Monoclinic BaAsPN4 from first principles

BaAsPN4 was derived from CaP2N4 (Cc; itself a constructed crystal) by replacing 50% of the P by As in an ordered pattern, then replacing Ca by Ba.

r2SCAN: meta-GGA DFT (our DFT code), gave the structure
HSE06: hybrid DFT (VASP), at the r2SCAN geometry
PBEsol: plane-wave DFT (our DFT code), relaxed for itself

Computing times, on virtual CPUs of a shared AMD EPYC server
Method | k-points | One run
r2SCAN (our DFT code) | 5×5×6 | 2.5 min on 1 CPU
PBEsol (our DFT code) | 5×5×6 | 76 s on 1 CPU
SCAN (VASP) | 5×5×6 | not given
HSE06 (VASP) | 3×3×4 | not given
r2SCAN50+SOC (our DFT code) | 3×3×4 | 11 min on 6 CPUs
HSE06+BSE (VASP) | 5×5×6 | not given
One run is the wall time to compute the 14-atom cell from scratch, at fixed geometry with those k-points, plus any analysis of its bands, orbitals and charges, which differs between methods. The time of a method with +BSE in its name includes its semilocal bands and screening, but not the run whose gap it borrows.

The formation energy's elemental references include orthorhombic P.

The crystal is monoclinic (Cc). Its primitive cell in extended XYZ format, in Å:
14
Lattice="3.689 -6.3192 0.0909 3.689 6.3192 0.0909 -3.5096 0 4.2339" pbc="T T T"
N 1.879 -3.503 2.542
N 3.634 3.503 0.425
N 4.83 -0.06 0.146
N 3.075 0.06 2.263
N -1.187 0.775 3.976
N 0.568 -0.775 1.859
N 1.072 1.806 2.485
N 2.827 -1.806 0.368
P 3.255 -0.217 0.628
P 1.5 0.217 2.745
As -0.387 2.285 3.445
As 1.367 -2.285 1.328
Ba 3.517 -4.657 0.099
Ba 1.762 4.657 2.215

At 0 K, r2SCAN finds no imaginary vibration at the zone centre.

Property | Method and value
Band gap (eV) | r2SCAN gives 2.84, HSE06 gives 3.82, PBEsol gives 2.48
Formation energy (eV/atom) | r2SCAN gives −0.525, PBEsol gives −0.489
Volume per atom (Å³) | r2SCAN gives 14.39, PBEsol gives 14.22
Mean static permittivity | r2SCAN gives 10.8, PBEsol gives 11.5
Bulk modulus (GPa) | PBEsol gives 102

In r2SCAN the gap is indirect; the valence edge is mainly N p; the conduction edge is mainly N s, N p and As s. r2SCAN50 typically makes a semiconductor's gap 2.2 eV too wide. The hybrid r2SCAN50+SOC in our DFT code disagrees on the band gap, giving 6.89 eV. Excitons were added by the Bethe-Salpeter equation (HSE06+BSE, in VASP), on r2SCAN bands moved rigidly to the gap of HSE06. In tests, such excitons' binding energies lay 10 to 90% above those of published calculations. The ions are held still. In a polar crystal their screening weakens the real binding, at times severalfold if it is well under 1 eV. The equation's k-mesh and limited bands can put its refractive index 5% off, or 10% near the absorption edge. HSE06's gap is often 1 to 3 eV too narrow in a wide-gap crystal, and about 1 eV in a thin film, which puts the excitons too low by as much, and an index up to 15% too high. In HSE06+BSE, the lowest direct exciton's binding energy is 0.58 eV, the lowest bright exciton's energy is 3.42 eV and the mean refractive index at 589 nm is 2.25. The binding energy counts from the smallest direct gap, and that exciton is bright.